Relaxed surfaces of Ba2MgO3 (C2/c)

Miller indices refer to the conventional cell with roughly a = 5.9 Å, b = 11.4 Å, c = 12.6 Å, beta = 93.1°. A slab's termination, or an adsorbate's site, needn't be the most stable one. Unless it was free, the lattice is the bulk crystal's, which may come from another functional.

A (001) slab (16 Ba, 8 Mg and 24 O atoms), relaxed in r2SCAN+rVV10 with the first 28 atoms held:
48
Lattice="5.863 0 0 2.9315 5.683 0 0 0 40.0206" pbc="T T F"
Ba 4.064 4.471 12.78
O 7.167 4.576 13.269
O 0.94 1.107 14.184
Ba 4.043 1.212 14.673
O 4.389 3.773 15.393
Ba 6.973 3.349 15.622
Mg 4.033 5.677 15.808
O 2.416 1.002 16.868
O 8.279 5.672 16.868
Mg 6.662 5.677 17.928
Ba 3.722 3.349 18.115
O 6.306 3.773 18.344
Ba 0.789 1.212 19.064
O 3.892 1.107 19.553
O 3.528 4.576 20.468
Ba 6.631 4.471 20.956
O 1.114 1.91 21.677
Ba 3.698 2.334 21.906
Mg 0.758 0.006 22.092
O 5.004 0.011 23.152
O 5.004 4.681 23.152
Mg 3.387 0.006 24.212
Ba 6.31 2.334 24.399
O 3.031 1.91 24.628
Ba 3.377 4.471 25.348
O 6.48 4.576 25.837
O 6.116 1.107 26.752
Ba 3.356 1.212 27.24
O 3.946 4.362 8.103
Ba 7.378 4.24 8.364
O 1.824 1.954 9.256
Mg 1.423 0.011 9.45
Ba 4.392 2.359 9.466
O 5.696 4.658 10.545
O 8.61 5.678 10.568
Mg 7 5.665 11.624
Ba 6.999 2.312 11.854
O 3.742 1.91 12.066
O 3.678 3.773 27.955
Ba 6.284 3.371 28.166
Mg 0.42 0.018 28.397
O 4.673 0.005 29.453
O 1.724 1.025 29.475
Ba 3.027 3.324 30.555
Mg 5.997 5.672 30.571
O 5.596 3.729 30.765
Ba 5.905 1.443 31.656
O 3.474 1.321 31.917
